Crystal record: Hf2MgC (Cmcm)

Hf2MgC was derived from Hf2ZnC (Cmcm; itself a constructed crystal) by replacing Zn by Mg.

Method
VASP relaxed the cell in r2SCAN, with PBE PAW potentials (C, Mg, Hf_pv), a 520 eV cutoff, Gaussian smearing of 0.1 eV. A copy was also relaxed with PBEsol (VASP) and the machine-learned potential PET-OMAD-S.

Computing times, on virtual CPUs of a shared AMD EPYC server
Method | k-points | One run
r2SCAN (VASP) | 11×8×11 | 3.3 min on 12 CPUs
PBEsol (VASP) | 11×8×11 | 2.9 min on 4 CPUs
PET-OMAD-S | n/a | under 1 s on 1 CPU
One run is the wall time to compute the 8-atom cell from scratch, at fixed geometry with those k-points, plus any analysis of its bands, orbitals and charges, which differs between methods.

The formation energy's elemental references include diamond-cubic C. The density of states is a broadened average over interpolated bands, and can be 20% or more from the value at the Fermi level itself.

Structure
The crystal is orthorhombic (Cmcm). Its primitive cell in fractional coordinates:
a, b, c = 3.265, 4.612, 9.451 Å; α, β, γ = 90°, 80.05°, 90°
C 0.7018 0.75 0.5964
C 0.2982 0.25 0.4036
Mg 0.4576 0.75 0.0849
Mg 0.5424 0.25 0.9151
Hf 0.1213 0.75 0.7574
Hf 0.8787 0.25 0.2426
Hf 0.288 0.75 0.424
Hf 0.712 0.25 0.576

Stability
At 0 K, PET-OMAD-S finds it unstable, with imaginary vibration at the zone centre (down to 61i cm⁻¹).

Properties
Property | r2SCAN | PBEsol | PET-OMAD-S
Formation energy (eV/atom) | −0.581 | −0.514 | −0.500
Volume per atom (Å³) | 17.52 | 17.26 | 17.24
Density of states at E_F (states/eV per atom) | 0.45 | 0.52 | n/a

It has no band gap in r2SCAN, and the states at the Fermi level are mainly Hf d.